Relaxed crystal structures

Sc3CuAu2In3 (P-62m), relaxed in r2SCAN:
{"group": "P-62m", "cell": {"a": 7.543, "c": 3.578}, "sites": [["Sc", "3f", 0.3977, 0, 0], ["Cu", "1a", 0, 0, 0], ["Au", "2d", "1/3", "2/3", 0.5], ["In", "3g", 0.7415, 0, 0.5]]}

Sc3CuAu2Al3 (P-62m), relaxed in r2SCAN:
{"group": "P-62m", "cell": {"a": 7.165, "c": 3.581}, "sites": [["Sc", "3f", 0.4004, 0, 0], ["Cu", "1a", 0, 0, 0], ["Au", "2d", "1/3", "2/3", 0.5], ["Al", "3g", 0.7548, 0, 0.5]]}

MgAuAl (P-62m), relaxed in r2SCAN:
{"group": "P-62m", "cell": {"a": 7.263, "c": 3.486}, "sites": [["Mg", "3f", 0.39, 0, 0], ["Au", "1a", 0, 0, 0], ["Au", "2d", "1/3", "2/3", 0.5], ["Al", "3g", 0.7256, 0, 0.5]]}

Mg3CuAu2Al3 (P-62m), relaxed in r2SCAN:
{"group": "P-62m", "cell": {"a": 7.165, "c": 3.425}, "sites": [["Mg", "3f", 0.3908, 0, 0], ["Cu", "1a", 0, 0, 0], ["Au", "2d", "1/3", "2/3", 0.5], ["Al", "3g", 0.7434, 0, 0.5]]}

Mg3PtAu2Al3 (P-62m), relaxed in r2SCAN:
{"group": "P-62m", "cell": {"a": 6.967, "c": 3.751}, "sites": [["Mg", "3f", 0.3994, 0, 0], ["Pt", "1a", 0, 0, 0], ["Au", "2d", "1/3", "2/3", 0.5], ["Al", "3g", 0.7488, 0, 0.5]]}

Mg3CuAu2In3 (P-62m), relaxed in r2SCAN:
{"group": "P-62m", "cell": {"a": 7.702, "c": 3.363}, "sites": [["Mg", "3f", 0.388, 0, 0], ["Cu", "1a", 0, 0, 0], ["Au", "2d", "1/3", "2/3", 0.5], ["In", "3g", 0.7297, 0, 0.5]]}
